Relaxed crystal structures

MnIn (P4/mmm), relaxed in r2SCAN:
{"group": "P4/mmm", "cell": {"a": 3.038, "c": 3.959}, "sites": [["Mn", "1a", 0, 0, 0], ["In", "1d", 0.5, 0.5, 0.5]]}
